Relaxed surfaces of VNb4Si3 (I4/mcm)

Miller indices refer to the conventional cell with roughly a = 6.5 Å, c = 11.8 Å. A slab's termination, or an adsorbate's site, needn't be the most stable one. Unless it was free, the lattice is the bulk crystal's, which may come from another functional.

A (215) slab (48 Nb, 36 Si and 12 V atoms), relaxed in r2SCAN with the first 34 atoms held:
96
Lattice="11.7973 0 0 -3.0083 11.4073 0 0 0 25.6254" pbc="T T F"
Nb 0.599 3.178 10.891
V 10.039 4.99 11.062
Nb 7.683 6.802 11.232
Nb 2.413 0.566 11.537
Nb 5.338 4.37 11.541
Si 5.02 7.04 11.521
Si 6.939 2.305 11.738
Nb 8.857 9.541 11.846
Si 1.709 10.929 11.788
V 0 9.089 11.98
Nb 2.94 8.638 12.114
Si 7.866 4.467 12.222
Si -1.709 7.25 12.172
Nb 9.468 2.402 12.419
Nb 0.595 6.206 12.423
Si 6.778 11.139 12.439
Nb 4.114 11.377 12.727
V 4.766 1.782 12.898
Nb 2.409 3.594 13.068
Nb 0.065 1.161 13.377
Si -0.254 3.831 13.357
Nb 5.929 8.765 13.373
Si 8.233 7.72 13.624
Si -1.343 10.503 13.574
Nb 3.584 6.332 13.682
V 6.524 5.881 13.816
Si 4.814 4.042 14.008
Nb 9.464 5.43 13.95
Si 2.593 1.258 14.058
Nb 7.119 2.997 14.259
Si 1.504 7.931 14.275
Nb 1.186 10.601 14.255
Nb -1.159 8.168 14.563
V 8.282 9.98 14.734
Nb 9.362 1.809 7.78
V -2.889 11.328 7.757
Si 5.553 8.662 7.905
Si 6.803 1.958 7.966
Si 3.594 5.884 7.955
Nb 1.333 6.997 8.022
Nb 3.981 10.761 8.026
Si 0.141 2.356 8.124
Si 6.571 10.775 8.243
Nb 10.571 4.568 8.381
Nb 4.748 3.705 8.638
V 1.914 4.094 8.558
Si 8.582 6.152 8.812
Nb 2.359 1.236 8.885
Nb 8.105 8.792 8.995
Nb 5.867 6.4 9.118
V 3.513 8.109 9.256
Nb 1.126 9.962 9.461
Nb 7.674 3.802 9.618
Si -1.506 10.21 9.581
Nb -1.151 7.565 9.756
Si 0.452 5.526 9.905
Nb 5.31 1.336 10.034
Si 10.032 2.711 9.987
V 8.283 0.865 10.071
Nb 11.215 0.409 10.185
Si 1.356 7.667 10.426
Si 3.533 10.421 10.368
Nb 5.87 9.426 10.531
Si 3.258 2.949 10.635
Nb 2.965 5.607 10.564
Nb 8.914 0.413 14.927
Si 6.269 0.606 15.127
Nb 3.557 9.362 15.231
Nb 0.653 5.547 15.271
Si 3 4.552 15.429
Si 5.161 7.315 15.365
V 1.257 2.696 15.742
Nb 10.106 3.193 15.689
Si 11.298 0.865 15.811
Nb 4.251 2.224 15.753
Si 6.068 9.454 15.898
Nb 7.672 7.407 16.037
Si 8.007 4.775 16.145
Nb -1.141 11.168 16.183
Nb 5.406 5.033 16.321
V 3.001 6.865 16.552
Nb 0.652 8.556 16.691
Nb -1.554 6.229 16.758
Nb 7.096 2.29 16.9
Si -2.073 8.837 16.966
Nb 1.794 11.269 17.148
V 4.611 10.92 17.24
Nb 7.732 10.42 17.415
Si 9.431 1.275 17.514
Si -0.081 4.17 17.523
Si 2.789 1.589 17.835
Nb 2.509 4.193 17.76
Nb 5.186 7.955 17.77
Si 2.94 9.101 17.844
Si 0.941 6.273 17.895
Nb 0.27 1.728 18.009

A (305) slab (56 Nb, 42 Si and 14 V atoms), relaxed in r2SCAN with the first 45 atoms held:
112
Lattice="6.4401 0 0 -3.22 24.0546 0 0 0 25.7781" pbc="T T F"
Nb 2.145 2.396 10.996
Nb 1.076 7.172 10.964
Si 3.22 8.794 10.979
Nb 1.076 10.417 10.993
Nb 2.145 15.193 10.961
Si 2.371 12.594 11.211
V 0 4.426 11.377
Si 0.849 20.313 11.544
Si 3.22 0.058 11.776
Nb 5.365 1.68 11.79
Nb 4.296 6.456 11.759
Nb 1.076 17.714 11.793
Nb 2.145 22.49 11.762
Si 4.069 3.858 12.008
V 3.22 19.744 12.175
Si -0.849 11.576 12.341
Nb -1.076 8.977 12.591
Nb 4.296 13.753 12.559
Si 0 15.376 12.574
Nb -2.145 16.998 12.588
Nb -1.076 21.774 12.556
Si -0.849 19.176 12.806
V 3.22 11.008 12.972
Si 0.849 2.839 13.139
Nb 1.076 0.241 13.388
Nb 2.145 5.017 13.357
Si 0 6.639 13.371
Nb 2.145 8.262 13.385
Nb 1.076 13.038 13.354
Si 0.849 10.439 13.603
V 3.22 2.271 13.77
Si 2.371 18.157 13.936
Nb 5.365 4.301 14.151
Nb 2.145 15.559 14.186
Nb 1.076 20.335 14.154
Si 3.22 21.957 14.168
Nb 1.076 23.58 14.183
Si 5.591 1.702 14.401
V 0 17.589 14.567
Si 4.069 9.421 14.734
Nb -2.145 19.619 14.949
Nb 4.296 6.822 14.983
Nb -1.076 11.598 14.952
Si 3.22 13.221 14.966
Nb -1.076 14.843 14.98
Si -0.96 15.876 7.42
V 0.188 0.247 7.72
Si -0.688 23.521 7.842
Nb -2.158 18.098 7.914
Si 0.026 19.737 7.929
Nb -1.105 13.257 7.993
Nb -1.979 21.322 7.951
Nb 2.305 2.044 8.168
Si 0.932 7.14 8.217
V 3.254 15.501 8.424
Si 0.89 14.817 8.49
Si 0.024 10.999 8.6
Nb 1.05 17.384 8.626
Nb 2.181 9.332 8.711
Nb 2.083 12.624 8.698
Nb 1.06 4.516 8.767
Si 2.322 22.425 8.887
V 3.174 6.762 9.202
Si -0.033 2.213 9.345
Si 5.523 6.052 9.334
Nb 4.299 0.551 9.423
Nb 4.285 3.789 9.433
Nb -1.019 8.633 9.456
Nb 2.196 19.86 9.456
V -0.012 21.841 9.688
Si 4.034 13.753 9.977
Nb -1.043 15.917 10.14
Nb -2.132 23.935 10.107
Nb 4.29 11.128 10.18
Si 3.204 17.492 10.195
Nb -1.115 19.106 10.241
Si -2.381 21.368 10.431
V 0.015 13.163 10.47
Si 2.398 5.007 10.763
Si 4.033 17.006 15.186
Si 2.373 0.635 15.52
V -0.015 8.853 15.476
Nb 1.106 2.91 15.706
Si 3.234 4.52 15.748
Nb 1.041 6.095 15.804
Nb 2.151 10.885 15.765
Nb -1.077 22.114 15.916
Si 2.406 8.259 15.968
V 0.007 0.178 16.249
Nb 4.236 2.15 16.472
Nb 1.015 13.38 16.493
Nb 2.12 18.205 16.498
Nb 2.193 21.442 16.493
Si 0.897 15.955 16.607
Si 0.033 19.792 16.597
V 3.257 15.249 16.743
Si 0.877 23.622 16.976
Nb 4.357 9.393 17.247
Nb 4.247 12.676 17.234
Nb -1.069 17.511 17.18
Nb 5.381 4.631 17.322
Si -0.026 11.016 17.347
V 3.184 6.505 17.52
Si -0.894 7.197 17.452
Si -0.949 14.87 17.727
Nb -2.355 19.955 17.718
Nb 1.1 8.756 17.948
Nb 1.941 0.713 17.999
Si -0.046 2.274 18.011
Nb 2.15 3.912 18.028
Si -2.546 22.573 18.091
Si 0.953 6.134 18.524

A (114) slab (40 Nb, 30 Si and 10 V atoms), relaxed in r2SCAN:
80
Lattice="9.1076 0 0 4.5538 10.8829 0 0 0 27.2438" pbc="T T F"
Si 10.276 5.54 7.401
Nb 6.788 2.356 7.732
Si 6.773 4.865 7.903
Nb 11.32 7.711 8.31
Nb 0.672 0.84 8.565
Nb 3.89 0.866 8.567
Si 4.452 9.203 8.64
V 9.012 3.894 8.719
Si 9.168 9.23 8.675
Si 2.259 2.95 8.759
V 4.628 3.893 8.866
Nb 8.387 6.632 8.934
Nb 5.29 6.649 8.99
Nb 11.369 10.545 9.291
Nb 2.283 5.373 9.756
Si 5.643 1.918 9.929
Si 8.017 1.934 9.889
Nb 6.803 9.199 9.903
Si 2.277 0.914 10.491
Nb 6.805 4.159 10.517
Nb 9.878 7.949 10.936
Nb 3.796 7.962 10.954
Si 9.11 5.397 11.137
V 4.549 10.871 11.057
V 9.108 10.877 11.083
Si 4.54 5.415 11.171
Nb 3.761 2.871 11.336
Nb 9.888 2.857 11.339
Nb 6.827 6.742 11.709
Si 11.384 9.963 11.724
Nb 6.842 1.583 12.194
Si 5.641 8.995 12.333
Si 8.023 8.988 12.322
Nb 11.376 5.465 12.601
Nb 2.277 0.346 12.982
Si 11.383 7.974 13.06
Nb 5.301 4.19 13.404
Nb 8.362 4.19 13.401
Si 4.541 1.628 13.616
Si 9.121 1.633 13.628
V 4.554 7.072 13.622
V 9.108 7.072 13.622
Nb 9.853 9.954 13.842
Nb 12.914 9.954 13.84
Si 6.832 6.17 14.184
Nb 2.276 2.915 14.262
Nb 6.839 8.679 14.643
Si 3.467 5.149 14.91
Si 10.192 5.156 14.922
Nb 6.82 1.678 15.05
Si 6.832 4.181 15.52
Nb 11.388 7.402 15.535
Nb 0.793 0.39 15.908
Nb 3.773 0.404 15.905
Si 4.567 8.729 16.072
Si 9.105 8.747 16.107
V 4.558 3.273 16.186
V 9.107 3.267 16.161
Nb 5.312 6.182 16.29
Nb 8.337 6.195 16.308
Nb 11.41 9.985 16.727
Si 2.277 2.348 16.753
Si 8.019 1.343 17.315
Nb 2.305 4.945 17.341
Si 5.645 1.327 17.355
Nb 6.825 8.771 17.488
Nb 6.846 3.599 17.952
Nb 3.818 7.495 18.253
Nb 9.828 7.512 18.31
V 4.48 10.251 18.378
Si 2.294 0.311 18.485
V 9.203 10.25 18.525
Si 4.656 4.941 18.604
Si 9.048 4.914 18.569
Nb 3.882 2.421 18.678
Nb 9.772 2.395 18.676
Nb 6.895 6.433 18.934
Si 11.442 9.279 19.341
Nb 6.873 0.905 19.512
Si 7.939 8.604 19.843

A (103) slab (32 Nb, 24 Si and 8 V atoms), relaxed in r2SCAN with the first 24 atoms held:
64
Lattice="6.4401 0 0 -3.22 11.3493 0 0 0 27.9939" pbc="T T F"
V 0 6.254 11.707
Nb -1.076 9.005 12.083
Si 2.371 5.531 12.153
Nb 5.365 1.672 12.461
Nb 2.145 8.095 12.644
Si 3.22 10.558 12.552
Nb 2.145 0.762 13.022
Si -0.849 4.236 12.951
V 3.22 3.513 13.397
Si 0.849 2.79 13.843
Nb 4.296 6.264 13.773
Si 0 7.818 14.242
Nb 1.076 10.281 14.151
Nb 1.076 5.354 14.334
Si 4.069 1.495 14.642
Nb -2.145 9.371 14.712
V 0 0.773 15.087
Si 2.371 0.05 15.533
Nb 5.365 3.524 15.463
Nb 2.145 7.54 15.841
Si 3.22 5.077 15.933
Nb 2.145 2.614 16.024
Si 2.371 10.104 16.332
Nb -1.076 6.63 16.402
Si 3.236 7.496 7.579
Nb -2.049 9.79 7.552
Si 0.992 1.092 7.672
Nb 4.104 4.874 7.993
Nb 1.131 9.008 8.069
Si 2.373 11.146 8.451
V 3.223 0.473 8.57
Nb 2.176 3.106 8.785
Nb 5.376 2.269 9.199
Si 0.007 4.712 9.19
Nb -1.09 7.132 9.153
Nb 2.137 6.186 9.561
Si -0.793 9.725 9.623
V 3.228 9.023 9.91
Nb 1.054 0.416 10.348
Si 0.871 8.249 10.469
Nb 4.289 4.408 10.782
Si 3.247 1.918 10.85
Nb 1.142 10.843 10.889
Nb 1.087 3.483 11.334
Si 4.037 6.984 11.258
V -0.007 9.393 16.831
Nb 4.328 0.835 17.16
Si -2.406 8.665 17.255
Si 0.049 2.377 17.623
Nb 1.105 4.787 17.591
Nb -2.158 11.26 17.722
Si 0.796 7.299 17.955
Nb 4.336 3.908 18.084
V 3.177 6.596 18.421
Nb 2.015 9.334 18.778
Nb 2.266 2.109 19.136
Si -0.944 5.918 19.216
Nb -1.008 8.505 19.28
Si -0.013 10.919 19.272
Nb 5.435 1.155 19.619
V 0.116 3.781 19.899
Si 2.507 4.599 19.929
Nb 1.268 6.77 20.314
Si 4.26 3.139 20.664

A (110) slab (24 Nb, 18 Si and 6 V atoms), relaxed in r2SCAN with the first 19 atoms held:
48
Lattice="7.4985 0 0 -1.9674 7.2358 0 0 0 28.1215" pbc="T T F"
Si 4.148 5.427 11.624
Nb 2.784 0.738 11.944
Nb -0.018 2.88 11.944
V 0 0 12.7
Si 5.132 1.809 12.7
V 2.766 3.618 12.7
Si 0.399 5.427 12.7
Nb 5.549 4.356 13.456
Nb 2.747 6.498 13.456
Si 1.383 1.809 13.776
Nb 6.556 1.672 14.977
Nb 3.708 1.946 14.977
Nb 0.905 4.088 14.977
Si 3.419 4.473 14.977
Si 4.878 6.381 14.977
Nb -0.107 6.765 14.977
Si 1.383 1.809 16.178
Nb 5.549 4.356 16.498
Nb 2.747 6.498 16.498
Nb 5.44 4.439 7.52
Nb 2.856 6.415 7.52
Si 5.132 1.809 8.031
Si 0.399 5.427 8.031
V 2.819 3.688 8.18
V 5.478 7.166 8.18
Nb 2.867 0.675 8.974
Nb -0.101 2.943 8.974
Si 4.148 5.427 9.313
Nb 5.634 0.479 10.408
Si 0.659 0.862 10.376
Si 2.106 2.755 10.376
Nb 4.63 3.139 10.408
Nb 1.814 5.291 10.408
Nb -1.016 5.562 10.408
Si 5.132 1.809 17.224
Si 0.399 5.427 17.224
V 0.002 0.002 17.255
V 2.764 3.616 17.255
Nb 2.797 0.728 18.106
Nb -0.032 2.89 18.106
Si 4.148 5.427 18.335
Nb 5.702 0.47 19.366
Nb 4.562 3.148 19.366
Nb 1.841 5.228 19.366
Nb -1.043 5.625 19.366
Si 0.669 0.875 19.649
Si 2.097 2.743 19.649
Si 4.148 5.427 20.699

A (100) slab (32 Nb, 24 Si and 8 V atoms), relaxed in r2SCAN with the first 22 atoms held:
64
Lattice="6.4401 0 0 0 11.9146 0 0 0 26.8108" pbc="T T F"
Si 0.849 0 11.459
Si 5.591 5.957 11.459
Nb 5.365 1.764 11.686
Nb 1.076 4.194 11.686
Nb 1.076 7.721 11.686
Nb 5.365 10.151 11.686
Nb 2.145 1.764 12.755
Nb 4.296 4.194 12.755
Nb 4.296 7.721 12.755
Nb 2.145 10.151 12.755
Si 4.069 0 12.981
Si 2.371 5.957 12.981
V 0 0 13.83
Si 0 2.979 13.83
V 0 5.957 13.83
Si 0 8.936 13.83
Si 2.371 0 14.679
Si 4.069 5.957 14.679
Nb 4.296 1.764 14.906
Nb 2.145 4.194 14.906
Nb 2.145 7.721 14.906
Nb 4.296 10.151 14.906
V 0.004 0 7.531
Si 0 2.979 7.486
V 6.436 5.957 7.531
Si 0 8.936 7.486
Si 2.459 0 8.033
Si 3.981 5.957 8.033
Nb 4.348 1.697 8.555
Nb 2.092 4.26 8.555
Nb 2.092 7.655 8.555
Nb 4.348 10.217 8.555
Nb 1.118 1.707 9.502
Nb 5.322 4.251 9.502
Nb 5.322 7.664 9.502
Nb 1.118 10.208 9.502
Si 5.622 0 9.801
Si 0.818 5.957 9.801
V 3.228 0 10.587
Si 3.22 2.979 10.576
V 3.212 5.957 10.587
Si 3.22 8.936 10.576
Nb 1.072 1.75 16
Nb 5.368 4.208 16
Nb 5.368 7.707 16
Nb 1.072 10.165 16
Si 5.598 0 16.272
Si 0.842 5.957 16.272
Si 3.22 2.979 16.954
Si 3.22 8.936 16.954
V 3.208 0 17.07
V 3.232 5.957 17.07
Si 0.815 0 18.119
Nb 5.33 1.841 18.078
Nb 1.11 4.116 18.078
Si 5.625 5.957 18.119
Nb 1.11 7.798 18.078
Nb 5.33 10.074 18.078
Nb 2.355 1.773 19.029
Nb 4.085 4.184 19.029
Nb 4.085 7.73 19.029
Nb 2.355 10.142 19.029
Si 4.092 0 19.556
Si 2.348 5.957 19.556
